Relaxed structures from a DFT study of O on N's site next to a vacancy of Ga in GaN (P63mc)

They can include metastable forms and reference structures, such as a clean host or a free molecule. Learned potentials proposed many of the starting structures, and made any amorphous part.

A periodic cell (Ga149N149O, net moment 2 μB), relaxed in HSE06:
299
Lattice="15.9242 0 0 -7.9621 13.7908 0 0 0 15.534" pbc="T T T"
Ga 0 1.823 0.004
Ga 3.187 1.831 0.003
Ga 6.369 1.844 0
Ga 9.554 1.844 0
Ga 12.737 1.831 0.003
Ga -1.582 4.55 0.035
Ga 1.581 4.55 0.035
Ga 4.774 4.6 0.002
Ga 7.962 4.599 0
Ga 11.149 4.6 0.002
Ga -3.208 7.383 0.033
Ga 3.207 7.383 0.033
Ga 6.374 7.357 0.003
Ga 9.549 7.357 0.003
Ga -4.775 10.118 -0.001
Ga -1.61 10.141 0.004
Ga 1.609 10.141 0.004
Ga 4.774 10.118 -0.001
Ga 7.962 10.114 0
Ga -6.37 12.868 0
Ga -3.188 12.881 0.001
Ga 3.188 12.881 0.001
Ga 6.369 12.868 0
N -1.584 10.112 1.935
N 1.583 10.112 1.935
N 0 12.874 1.949
N 0 1.832 1.955
N 3.187 1.834 1.955
N 6.369 1.839 1.952
N 9.554 1.839 1.952
N 12.737 1.834 1.955
N -1.594 4.58 1.965
N 1.594 4.58 1.965
N 4.776 4.596 1.954
N 7.962 4.597 1.952
N 11.147 4.596 1.954
N 0 7.335 2.024
N -3.19 7.355 1.962
N 3.189 7.355 1.962
N 6.37 7.354 1.954
N 9.554 7.354 1.954
N -4.773 10.111 1.95
N 4.772 10.111 1.95
N 7.962 10.111 1.952
N -6.369 12.867 1.952
N -3.183 12.869 1.953
N 3.182 12.869 1.953
N 6.368 12.867 1.952
Ga 1.593 0.916 2.591
Ga 4.779 0.917 2.591
Ga 7.962 0.92 2.588
Ga 11.144 0.917 2.591
Ga 14.33 0.916 2.591
Ga 0 3.672 2.604
Ga 3.187 3.674 2.596
Ga 6.369 3.678 2.589
Ga 9.554 3.678 2.589
Ga 12.737 3.674 2.596
Ga -1.558 6.446 2.566
Ga 1.557 6.446 2.566
Ga 4.775 6.434 2.594
Ga 7.962 6.436 2.59
Ga 11.148 6.434 2.594
Ga 0 9.136 2.552
Ga -3.175 9.192 2.59
Ga 3.175 9.192 2.59
Ga 6.367 9.193 2.588
Ga 9.557 9.193 2.588
Ga -1.587 11.947 2.586
Ga 1.586 11.947 2.586
Ga 7.962 11.95 2.589
Ga -4.775 11.95 2.588
Ga 4.775 11.95 2.588
N 1.593 0.916 4.543
N 4.778 0.917 4.543
N 7.962 0.919 4.541
N 11.145 0.917 4.543
N 14.331 0.916 4.543
N 3.188 3.672 4.547
N 6.37 3.677 4.542
N 9.553 3.677 4.542
N 12.735 3.672 4.547
N -1.606 6.424 4.549
N 1.605 6.424 4.549
N 4.78 6.435 4.545
N 7.962 6.435 4.543
N 11.143 6.435 4.545
N -3.183 9.195 4.541
N 0 9.203 4.538
N 3.182 9.195 4.541
N 6.369 9.194 4.541
N 9.555 9.194 4.541
N -4.777 11.951 4.541
N -1.593 11.951 4.538
N 1.592 11.951 4.538
N 4.777 11.951 4.541
N 7.962 11.951 4.541
N 0 3.672 4.552
Ga 0 7.351 5.143
Ga 0 1.835 5.179
Ga 3.185 1.835 5.179
Ga 6.37 1.838 5.177
Ga 9.554 1.838 5.177
Ga 12.738 1.835 5.178
Ga -1.596 4.598 5.178
Ga 1.595 4.598 5.178
Ga 4.778 4.596 5.178
Ga 7.962 4.597 5.177
Ga 11.146 4.596 5.178
Ga -3.182 7.351 5.175
Ga 3.181 7.351 5.175
Ga 6.37 7.355 5.177
Ga 9.554 7.355 5.177
Ga -4.775 10.112 5.175
Ga -1.585 10.11 5.173
Ga 1.584 10.11 5.173
Ga 4.774 10.112 5.175
Ga 7.962 10.112 5.176
Ga -6.37 12.869 5.177
Ga -3.184 12.869 5.175
Ga 0 12.87 5.173
Ga 3.183 12.869 5.175
Ga 6.369 12.869 5.177
N 0 1.834 7.132
N 3.185 1.837 7.132
N 6.37 1.839 7.131
N 9.554 1.839 7.131
N 12.739 1.837 7.132
N -1.594 4.594 7.135
N 1.593 4.594 7.135
N 4.778 4.596 7.131
N 7.962 4.597 7.131
N 11.145 4.596 7.131
N -3.187 7.356 7.133
N 0 7.356 7.119
N 3.187 7.356 7.133
N 6.37 7.356 7.131
N 9.553 7.356 7.131
N -4.779 10.114 7.129
N -1.593 10.115 7.131
N 1.593 10.115 7.131
N 4.778 10.114 7.129
N 7.962 10.113 7.13
N -6.37 12.87 7.13
N -3.185 12.871 7.129
N 0 12.872 7.128
N 3.184 12.871 7.129
N 6.369 12.87 7.13
Ga 1.592 0.918 7.766
Ga 4.777 0.919 7.765
Ga 7.962 0.92 7.764
Ga 11.146 0.919 7.765
Ga 14.331 0.918 7.766
Ga 0 3.674 7.761
Ga 3.186 3.676 7.764
Ga 6.37 3.678 7.766
Ga 9.554 3.678 7.766
Ga 12.738 3.676 7.764
Ga -1.589 6.437 7.756
Ga 1.589 6.437 7.756
Ga 4.778 6.436 7.763
Ga 7.962 6.436 7.766
Ga 11.146 6.436 7.763
Ga -3.186 9.195 7.76
Ga 0 9.191 7.756
Ga 3.185 9.195 7.76
Ga 6.369 9.194 7.764
Ga 9.554 9.194 7.764
Ga -4.777 11.952 7.764
Ga -1.592 11.952 7.762
Ga 1.592 11.952 7.762
Ga 4.776 11.952 7.764
Ga 7.962 11.951 7.765
N 1.592 0.919 9.72
N 4.777 0.921 9.719
N 7.962 0.922 9.719
N 11.146 0.921 9.719
N 14.331 0.919 9.72
N 0 3.674 9.714
N 3.187 3.677 9.718
N 6.369 3.679 9.72
N 9.554 3.679 9.72
N 12.737 3.677 9.718
N -1.59 6.438 9.719
N 1.59 6.438 9.719
N 4.779 6.435 9.717
N 7.962 6.437 9.72
N 11.144 6.435 9.717
N -3.187 9.198 9.715
N 0 9.197 9.719
N 3.186 9.198 9.715
N 6.369 9.195 9.719
N 9.554 9.195 9.719
N -4.778 11.953 9.718
N -1.593 11.956 9.718
N 1.592 11.956 9.718
N 4.777 11.953 9.718
N 7.962 11.952 9.719
Ga -1.592 4.593 10.342
Ga 1.591 4.593 10.342
Ga -3.189 7.358 10.341
Ga 0 7.361 10.345
Ga 3.188 7.358 10.341
Ga -1.596 10.118 10.345
Ga 1.596 10.118 10.345
Ga 0 1.837 10.354
Ga 3.184 1.839 10.354
Ga 6.369 1.841 10.354
Ga 9.554 1.841 10.354
Ga 12.739 1.839 10.354
Ga 4.777 4.598 10.355
Ga 7.962 4.598 10.355
Ga 11.147 4.598 10.355
Ga 6.37 7.356 10.354
Ga 9.554 7.356 10.354
Ga -4.779 10.115 10.352
Ga 4.778 10.115 10.352
Ga 7.962 10.114 10.354
Ga -6.37 12.872 10.354
Ga -3.186 12.874 10.352
Ga 0 12.875 10.353
Ga 3.185 12.874 10.352
Ga 6.369 12.872 10.354
N 0 1.838 12.308
N 3.183 1.841 12.307
N 6.368 1.842 12.308
N 9.555 1.842 12.308
N 12.741 1.841 12.307
N -1.588 4.595 12.295
N 1.588 4.595 12.295
N 4.774 4.6 12.31
N 7.962 4.599 12.309
N 11.15 4.6 12.31
N -3.188 7.361 12.293
N 0 7.375 12.328
N 3.187 7.361 12.293
N 6.369 7.357 12.308
N 9.555 7.357 12.308
N -4.778 10.115 12.307
N -1.598 10.12 12.304
N 1.597 10.12 12.304
N 4.777 10.115 12.307
N 7.962 10.113 12.308
N -6.37 12.871 12.308
N -3.187 12.875 12.306
N 0 12.875 12.307
N 3.186 12.875 12.306
N 6.37 12.871 12.308
Ga 1.592 0.919 12.944
Ga 4.776 0.924 12.943
Ga 7.962 0.925 12.943
Ga 11.148 0.924 12.943
Ga 14.331 0.919 12.944
Ga 0 3.676 12.94
Ga 3.181 3.68 12.944
Ga 6.368 3.681 12.945
Ga 9.556 3.681 12.945
Ga 12.743 3.68 12.944
Ga -1.59 6.439 12.903
Ga 1.589 6.439 12.903
Ga 4.775 6.439 12.944
Ga 7.962 6.438 12.943
Ga 11.148 6.439 12.944
Ga -3.187 9.194 12.934
Ga 0 9.221 12.91
Ga 3.186 9.194 12.934
Ga 6.369 9.195 12.943
Ga 9.554 9.195 12.943
Ga -4.778 11.954 12.942
Ga -1.595 11.962 12.943
Ga 1.594 11.962 12.943
Ga 4.777 11.954 12.942
Ga 7.962 11.952 12.943
N -1.8 6.307 14.82
N 1.799 6.307 14.82
O 0 9.441 14.8
N 1.594 0.914 14.897
N 4.778 0.923 14.895
N 7.962 0.927 14.896
N 11.145 0.923 14.895
N 14.33 0.914 14.897
N 0 3.663 14.896
N 3.188 3.667 14.898
N 6.368 3.682 14.898
N 9.555 3.682 14.898
N 12.736 3.667 14.898
N 4.783 6.441 14.898
N 7.962 6.438 14.896
N 11.14 6.441 14.898
N -3.167 9.198 14.89
N 3.166 9.198 14.89
N 6.365 9.196 14.897
N 9.558 9.196 14.897
N -4.776 11.953 14.896
N -1.599 11.971 14.895
N 1.598 11.971 14.895
N 4.775 11.953 14.896
N 7.962 11.95 14.896
Ga 0 12.881 15.531

A periodic cell (Ga149N149O, charge -1, net moment 1 μB), relaxed in HSE06:
299
Lattice="15.9242 0 0 -7.9621 13.7908 0 0 0 15.534" pbc="T T T"
Ga 0.002 1.84 0.001
Ga 3.187 1.838 0
Ga 6.372 1.839 0.001
Ga 12.739 1.842 0.002
Ga -1.6 4.59 0.003
Ga 1.587 4.598 0.001
Ga 4.778 4.594 0.004
Ga 7.96 4.595 -0.001
Ga 11.143 4.592 -0.001
Ga -0.018 7.327 0.008
Ga 3.168 7.326 0.036
Ga 6.363 7.361 0.002
Ga 9.55 7.355 0
Ga -4.783 10.115 0.001
Ga -1.611 10.125 0.001
Ga 7.966 10.119 0.002
Ga 4.8 10.16 0.029
Ga -6.366 12.874 0.001
Ga 6.368 12.881 0.001
N 9.555 1.839 1.949
N -0.007 7.355 1.94
N -1.587 10.103 1.936
N 0.003 1.841 1.954
N 3.186 1.84 1.954
N 6.368 1.84 1.956
N 12.744 1.843 1.957
N -1.593 4.597 1.956
N 1.591 4.601 1.953
N 4.778 4.596 1.956
N 7.961 4.597 1.953
N 11.146 4.597 1.953
N 3.188 7.344 1.966
N -3.188 7.353 1.951
N 6.37 7.356 1.955
N 9.553 7.355 1.954
N -4.776 10.112 1.954
N 4.789 10.117 1.963
N 7.967 10.114 1.955
N -6.366 12.872 1.954
N -3.18 12.868 1.95
N 0.001 12.872 1.95
N 3.194 12.878 1.953
N 6.375 12.874 1.955
N 1.605 10.095 2.086
Ga 1.6 11.902 2.539
Ga 1.594 0.92 2.589
Ga 4.782 0.916 2.585
Ga 7.967 0.906 2.578
Ga 11.146 0.91 2.58
Ga 14.332 0.921 2.588
Ga 0 3.679 2.589
Ga 3.185 3.679 2.589
Ga 6.371 3.674 2.589
Ga 9.554 3.671 2.584
Ga 12.738 3.676 2.59
Ga -1.593 6.44 2.588
Ga 1.588 6.446 2.593
Ga 4.778 6.436 2.595
Ga 7.961 6.435 2.588
Ga 11.146 6.434 2.588
Ga -3.175 9.194 2.584
Ga 0.047 9.216 2.567
Ga 3.157 9.214 2.577
Ga 6.369 9.196 2.593
Ga 9.557 9.194 2.59
Ga -1.574 11.947 2.577
Ga -4.771 11.952 2.586
Ga 4.769 11.958 2.59
Ga 7.963 11.954 2.588
N 1.594 0.92 4.543
N 4.777 0.918 4.54
N 7.96 0.922 4.538
N 11.15 0.925 4.54
N 14.335 0.921 4.543
N 0 3.677 4.543
N 3.184 3.677 4.543
N 6.37 3.677 4.543
N 9.554 3.678 4.54
N 12.739 3.679 4.544
N -1.594 6.432 4.541
N 1.59 6.435 4.545
N 4.781 6.43 4.548
N 7.963 6.435 4.543
N 11.146 6.435 4.542
N -3.188 9.193 4.538
N 6.378 9.193 4.546
N 9.556 9.193 4.543
N -1.593 11.948 4.536
N -4.777 11.952 4.541
N 1.595 11.97 4.546
N 4.782 11.953 4.546
N 7.965 11.953 4.543
N -0.02 9.18 4.555
N 3.211 9.179 4.564
Ga 1.595 10.114 5.122
Ga 0.001 1.839 5.177
Ga 3.187 1.838 5.176
Ga 6.373 1.836 5.173
Ga 9.555 1.835 5.17
Ga 12.738 1.838 5.174
Ga -1.593 4.597 5.177
Ga 1.592 4.599 5.177
Ga 4.779 4.595 5.178
Ga 7.963 4.595 5.176
Ga 11.146 4.596 5.176
Ga -3.184 7.356 5.174
Ga -0.004 7.359 5.18
Ga 3.188 7.357 5.181
Ga 6.371 7.355 5.178
Ga 9.555 7.355 5.177
Ga -4.775 10.113 5.175
Ga -1.589 10.109 5.175
Ga 4.779 10.111 5.179
Ga 7.965 10.114 5.178
Ga -6.367 12.871 5.176
Ga -3.179 12.868 5.171
Ga 0.009 12.868 5.165
Ga 3.179 12.871 5.169
Ga 6.369 12.871 5.175
N 0.001 1.839 7.131
N 3.185 1.839 7.131
N 6.369 1.839 7.128
N 9.554 1.84 7.126
N 12.741 1.84 7.129
N -1.593 4.596 7.132
N 1.592 4.594 7.131
N 4.778 4.595 7.132
N 7.962 4.597 7.131
N 11.146 4.597 7.131
N -0.002 7.35 7.137
N 3.185 7.349 7.138
N -3.186 7.354 7.13
N 6.371 7.354 7.132
N 9.554 7.355 7.132
N -4.778 10.113 7.13
N -1.597 10.113 7.133
N 1.592 10.111 7.11
N 4.783 10.114 7.136
N 7.965 10.114 7.132
N -6.368 12.872 7.131
N -3.186 12.872 7.127
N -0.004 12.873 7.126
N 3.188 12.874 7.128
N 6.374 12.874 7.129
Ga 1.593 11.947 7.748
Ga 1.593 0.919 7.766
Ga 4.779 0.918 7.764
Ga 7.963 0.917 7.761
Ga 11.146 0.918 7.762
Ga 14.331 0.92 7.765
Ga 0 3.677 7.766
Ga 3.185 3.677 7.767
Ga 6.37 3.675 7.766
Ga 9.554 3.674 7.766
Ga 12.738 3.676 7.766
Ga -1.594 6.435 7.767
Ga 1.591 6.434 7.765
Ga 4.778 6.435 7.766
Ga 7.962 6.435 7.768
Ga 11.147 6.435 7.766
Ga -3.184 9.194 7.765
Ga 0.005 9.198 7.753
Ga 3.179 9.198 7.752
Ga 6.37 9.194 7.766
Ga 9.555 9.194 7.767
Ga -4.775 11.952 7.765
Ga -1.592 11.953 7.76
Ga 4.778 11.955 7.76
Ga 7.962 11.953 7.766
N 1.593 0.92 9.72
N 4.777 0.92 9.718
N 7.962 0.922 9.712
N 11.146 0.922 9.712
N 14.332 0.921 9.718
N -0.001 3.677 9.72
N 3.184 3.677 9.721
N 6.369 3.677 9.72
N 9.553 3.676 9.72
N 12.738 3.677 9.719
N -1.596 6.434 9.721
N 1.59 6.433 9.718
N 4.779 6.434 9.719
N 7.961 6.435 9.722
N 11.145 6.435 9.721
N -3.189 9.192 9.719
N -0.003 9.193 9.714
N 3.182 9.196 9.714
N 6.372 9.192 9.718
N 9.554 9.193 9.72
N -4.778 11.952 9.719
N -1.596 11.952 9.712
N 1.592 11.951 9.705
N 4.781 11.955 9.709
N 7.963 11.953 9.72
Ga -0.002 7.355 10.348
Ga 3.184 7.356 10.343
Ga -1.595 10.116 10.347
Ga 4.778 10.119 10.342
Ga 0.002 12.871 10.349
Ga 3.184 12.871 10.349
Ga -0.001 1.838 10.356
Ga 3.186 1.838 10.356
Ga 6.373 1.836 10.357
Ga 9.554 1.834 10.358
Ga 12.735 1.836 10.357
Ga -1.595 4.595 10.356
Ga 1.592 4.596 10.356
Ga 4.778 4.597 10.357
Ga 7.962 4.595 10.357
Ga 11.145 4.594 10.357
Ga -3.187 7.355 10.357
Ga 6.368 7.356 10.358
Ga 9.553 7.355 10.357
Ga -4.779 10.114 10.356
Ga 1.588 10.12 10.352
Ga 7.961 10.114 10.357
Ga -6.369 12.871 10.356
Ga -3.183 12.871 10.355
Ga 6.368 12.872 10.356
N 0.001 1.84 12.308
N 3.185 1.84 12.309
N 6.369 1.839 12.307
N 9.554 1.834 12.308
N 12.739 1.838 12.306
N -1.595 4.596 12.308
N 1.591 4.598 12.31
N 4.776 4.599 12.31
N 7.961 4.597 12.31
N 11.144 4.596 12.309
N -3.188 7.355 12.31
N -0.003 7.351 12.306
N 3.181 7.354 12.293
N 6.366 7.358 12.312
N 9.551 7.355 12.31
N -4.78 10.114 12.308
N -1.599 10.115 12.303
N 1.577 10.112 12.314
N 4.778 10.12 12.291
N 7.96 10.115 12.309
N -6.369 12.872 12.309
N -3.188 12.872 12.307
N -0.009 12.872 12.284
N 3.194 12.871 12.284
N 6.373 12.874 12.307
Ga 1.593 0.92 12.945
Ga 4.78 0.919 12.945
Ga 14.329 0.921 12.945
Ga -0.002 3.678 12.945
Ga 3.185 3.679 12.945
Ga 6.369 3.675 12.946
Ga 9.552 3.669 12.948
Ga 12.736 3.673 12.946
Ga -1.597 6.433 12.947
Ga 1.593 6.44 12.936
Ga 4.771 6.44 12.946
Ga 7.958 6.436 12.947
Ga 11.143 6.433 12.946
Ga -3.188 9.195 12.948
Ga -0.009 9.195 12.913
Ga 3.17 9.209 12.901
Ga 6.361 9.201 12.947
Ga 9.551 9.195 12.945
Ga -4.776 11.953 12.946
Ga -1.584 11.958 12.938
Ga 4.77 11.958 12.943
Ga 7.961 11.955 12.947
Ga 7.963 0.906 12.956
Ga 11.145 0.905 12.956
Ga 1.593 11.966 12.995
O -0.228 9.054 14.796
N 3.406 9.072 14.81
N 1.604 12.08 14.844
N 1.594 0.922 14.898
N 4.775 0.918 14.898
N 7.942 0.935 14.901
N 11.168 0.943 14.9
N 14.339 0.928 14.898
N -0.001 3.68 14.898
N 3.18 3.682 14.899
N 6.364 3.683 14.898
N 9.551 3.678 14.899
N 12.739 3.682 14.898
N -1.607 6.419 14.897
N 1.578 6.449 14.892
N 4.773 6.431 14.9
N 7.956 6.437 14.9
N 11.14 6.434 14.898
N -3.202 9.193 14.898
N 6.378 9.2 14.9
N 9.552 9.194 14.898
N -1.585 11.939 14.888
N -4.775 11.953 14.899
N 4.789 11.967 14.893
N 7.966 11.957 14.9
Ga 9.554 1.822 15.524
Ga -3.191 7.354 15.532
Ga 0.052 12.837 15.523
Ga 3.148 12.85 15.524
Ga -3.171 12.867 15.531

A periodic cell (Ga149N149O, charge -2), relaxed in HSE06:
299
Lattice="15.9242 0 0 -7.9621 13.7908 0 0 0 15.534" pbc="T T T"
Ga 0.001 1.839 0.001
Ga 3.184 1.839 0.001
Ga 6.369 1.843 0.003
Ga 12.741 1.84 0.001
Ga -1.595 4.593 0.002
Ga 4.78 4.595 0.003
Ga 11.145 4.593 -0.001
Ga 0.002 7.333 0.003
Ga 9.549 7.356 -0.001
Ga -4.782 10.114 0.002
Ga -1.611 10.127 0.003
Ga 7.963 10.115 0.001
Ga -6.369 12.873 0.001
N -0.008 7.358 1.938
N -1.594 10.106 1.938
N 0.002 1.841 1.956
N 3.184 1.839 1.956
N 6.365 1.843 1.959
N 9.554 1.84 1.951
N 12.745 1.845 1.958
N -1.593 4.597 1.957
N 1.591 4.6 1.954
N 4.778 4.592 1.96
N 7.962 4.597 1.955
N 11.147 4.597 1.955
N 3.189 7.344 1.954
N -3.188 7.354 1.953
N 6.371 7.355 1.951
N 9.555 7.355 1.955
N -4.777 10.113 1.957
N 4.788 10.116 1.953
N 7.97 10.115 1.958
N -6.367 12.873 1.956
N -3.184 12.869 1.954
N -0.007 12.881 1.954
N 3.192 12.88 1.953
N 6.374 12.874 1.955
N 1.586 10.11 2.146
Ga 3.153 9.216 2.544
Ga 1.595 11.914 2.544
Ga 1.593 0.92 2.589
Ga 4.78 0.918 2.587
Ga 7.964 0.911 2.581
Ga 11.146 0.909 2.578
Ga 14.33 0.917 2.586
Ga 0.002 3.681 2.588
Ga 3.184 3.681 2.587
Ga 6.369 3.677 2.59
Ga 9.553 3.672 2.584
Ga 12.74 3.677 2.59
Ga -1.589 6.442 2.585
Ga 4.771 6.442 2.581
Ga 7.956 6.438 2.584
Ga 11.146 6.435 2.588
Ga 1.598 6.453 2.579
Ga -3.178 9.195 2.585
Ga 0.037 9.216 2.574
Ga 6.36 9.199 2.578
Ga 9.554 9.195 2.59
Ga -1.575 11.949 2.579
Ga 4.766 11.946 2.576
Ga -4.774 11.952 2.587
Ga 7.959 11.952 2.586
N 1.593 0.92 4.544
N 4.775 0.919 4.543
N 7.958 0.927 4.542
N 11.15 0.928 4.54
N 14.334 0.922 4.543
N 0 3.677 4.543
N 3.183 3.676 4.543
N 6.37 3.678 4.546
N 9.554 3.68 4.541
N 12.739 3.68 4.545
N -1.596 6.431 4.541
N 1.588 6.435 4.54
N 4.781 6.429 4.542
N 7.964 6.435 4.541
N 11.146 6.436 4.544
N -3.191 9.194 4.541
N 6.379 9.193 4.54
N 9.556 9.193 4.545
N -1.595 11.949 4.54
N -4.778 11.952 4.543
N 4.781 11.954 4.541
N 7.965 11.953 4.543
N -0.031 9.176 4.564
N 3.211 9.179 4.555
N 1.592 11.983 4.555
Ga 1.595 10.115 5.099
Ga -0.001 1.839 5.177
Ga 3.185 1.839 5.177
Ga 6.371 1.839 5.175
Ga 9.555 1.836 5.171
Ga 12.738 1.838 5.174
Ga -1.593 4.598 5.177
Ga 1.592 4.602 5.174
Ga 4.778 4.599 5.175
Ga 7.962 4.597 5.176
Ga 11.145 4.596 5.177
Ga -3.184 7.356 5.175
Ga -0.003 7.358 5.18
Ga 3.188 7.361 5.17
Ga 6.368 7.357 5.171
Ga 9.553 7.355 5.177
Ga -4.777 10.113 5.177
Ga -1.592 10.11 5.18
Ga 4.776 10.109 5.168
Ga 7.961 10.113 5.174
Ga -6.37 12.871 5.177
Ga -3.181 12.869 5.174
Ga 0.006 12.872 5.17
Ga 3.18 12.872 5.169
Ga 6.366 12.869 5.172
N 0 1.839 7.132
N 3.184 1.839 7.132
N 6.368 1.84 7.131
N 9.554 1.841 7.127
N 12.741 1.841 7.13
N -1.594 4.596 7.132
N 1.592 4.594 7.129
N 4.777 4.595 7.131
N 7.962 4.597 7.132
N 11.146 4.597 7.132
N -0.003 7.349 7.137
N 3.184 7.348 7.13
N -3.187 7.354 7.131
N 6.371 7.354 7.127
N 9.554 7.355 7.132
N -4.779 10.113 7.132
N -1.6 10.115 7.137
N 1.59 10.112 7.098
N 4.783 10.115 7.128
N 7.964 10.114 7.13
N -6.369 12.872 7.132
N -3.188 12.873 7.129
N -0.007 12.875 7.13
N 3.189 12.876 7.128
N 6.374 12.874 7.127
Ga 3.177 9.199 7.746
Ga 1.593 11.943 7.746
Ga 1.592 0.92 7.768
Ga 4.778 0.919 7.767
Ga 7.963 0.918 7.764
Ga 11.146 0.917 7.764
Ga 14.33 0.918 7.766
Ga 0 3.678 7.767
Ga 3.185 3.679 7.767
Ga 6.369 3.677 7.768
Ga 9.553 3.675 7.768
Ga 12.739 3.676 7.768
Ga -1.592 6.436 7.769
Ga 1.593 6.436 7.764
Ga 4.776 6.437 7.764
Ga 7.959 6.436 7.768
Ga 11.146 6.436 7.768
Ga -3.185 9.194 7.769
Ga 0.009 9.199 7.751
Ga 6.367 9.194 7.764
Ga 9.553 9.195 7.768
Ga -4.777 11.952 7.767
Ga -1.593 11.953 7.764
Ga 4.777 11.952 7.759
Ga 7.96 11.952 7.766
N 1.592 0.92 9.721
N 4.777 0.919 9.719
N 7.962 0.922 9.713
N 11.146 0.923 9.713
N 14.332 0.92 9.719
N -0.001 3.677 9.72
N 3.184 3.677 9.719
N 6.369 3.677 9.72
N 9.553 3.677 9.721
N 12.738 3.677 9.721
N -1.596 6.434 9.722
N 1.589 6.432 9.714
N 4.779 6.435 9.713
N 7.961 6.435 9.721
N 11.145 6.435 9.722
N -3.188 9.192 9.722
N 0 9.194 9.711
N 3.182 9.196 9.701
N 6.372 9.192 9.713
N 9.553 9.194 9.721
N 1.592 11.95 9.701
N -4.778 11.952 9.72
N -1.597 11.952 9.714
N 4.781 11.955 9.705
N 7.962 11.952 9.719
Ga -0.002 1.838 10.359
Ga 3.186 1.84 10.358
Ga 6.373 1.837 10.36
Ga 9.554 1.833 10.362
Ga 12.735 1.835 10.36
Ga -1.594 4.596 10.359
Ga 1.593 4.6 10.358
Ga 4.777 4.601 10.36
Ga 7.96 4.596 10.36
Ga 11.145 4.595 10.359
Ga -3.186 7.355 10.361
Ga 0.002 7.357 10.351
Ga 3.184 7.361 10.351
Ga 6.365 7.358 10.362
Ga 9.551 7.355 10.359
Ga -4.779 10.113 10.359
Ga -1.59 10.114 10.351
Ga 1.597 10.116 10.364
Ga 4.773 10.115 10.351
Ga 7.956 10.112 10.36
Ga -6.372 12.87 10.359
Ga -3.183 12.871 10.358
Ga 0.005 12.868 10.351
Ga 3.184 12.867 10.351
Ga 6.365 12.869 10.358
N 0 1.84 12.31
N 3.184 1.839 12.31
N 6.369 1.839 12.308
N 9.554 1.834 12.311
N 12.739 1.838 12.308
N -1.594 4.597 12.31
N 1.59 4.594 12.309
N 4.777 4.597 12.308
N 7.961 4.597 12.311
N 11.145 4.596 12.311
N 3.18 7.346 12.283
N -3.187 7.354 12.313
N -0.002 7.353 12.305
N 6.365 7.358 12.311
N 9.552 7.355 12.311
N -4.779 10.113 12.31
N -1.595 10.113 12.305
N 1.587 10.11 12.308
N 4.781 10.122 12.282
N 7.961 10.113 12.308
N -6.369 12.872 12.31
N -3.188 12.871 12.309
N -0.01 12.872 12.283
N 3.194 12.871 12.282
N 6.374 12.874 12.307
Ga 1.592 0.919 12.946
Ga 4.781 0.92 12.947
Ga 14.328 0.917 12.949
Ga 0 3.679 12.948
Ga 3.186 3.681 12.947
Ga 6.367 3.676 12.949
Ga 12.738 3.672 12.949
Ga 1.602 6.444 12.939
Ga 11.144 6.434 12.949
Ga 0.011 9.2 12.917
Ga 9.549 9.196 12.949
Ga 4.768 11.947 12.947
Ga -4.776 11.952 12.948
Ga -1.581 11.957 12.939
Ga 7.958 11.951 12.949
Ga 7.964 0.902 12.959
Ga 11.144 0.898 12.961
Ga 9.552 3.669 12.951
Ga -1.59 6.437 12.951
Ga 4.763 6.447 12.959
Ga 7.953 6.438 12.951
Ga -3.183 9.196 12.951
Ga 3.185 9.198 13
Ga 6.35 9.203 12.961
Ga 1.595 11.951 13
O -0.246 9.052 14.793
N 3.329 9.105 14.838
N 1.587 12.122 14.838
N 1.594 0.92 14.899
N 4.773 0.918 14.9
N 7.936 0.946 14.903
N 11.171 0.945 14.903
N 14.34 0.923 14.9
N 0.002 3.678 14.901
N 3.181 3.675 14.9
N 6.367 3.676 14.9
N 9.553 3.678 14.901
N 12.743 3.683 14.9
N -1.601 6.421 14.901
N 1.585 6.443 14.89
N 4.787 6.4 14.903
N 7.962 6.435 14.901
N 11.144 6.435 14.901
N -3.202 9.194 14.901
N 6.403 9.202 14.903
N 9.561 9.194 14.9
N -1.59 11.942 14.89
N -4.776 11.954 14.901
N 4.787 11.958 14.892
N 7.969 11.957 14.9
Ga 9.555 1.819 15.523
Ga 1.595 4.609 15.532
Ga 7.959 4.595 15.532
Ga -3.185 7.355 15.532
Ga 3.189 7.404 15.525
Ga 6.352 7.366 15.523
Ga 4.727 10.101 15.52
Ga 3.149 12.835 15.52
Ga -3.174 12.868 15.532
Ga 0.044 12.851 15.525
Ga 6.358 12.865 15.531
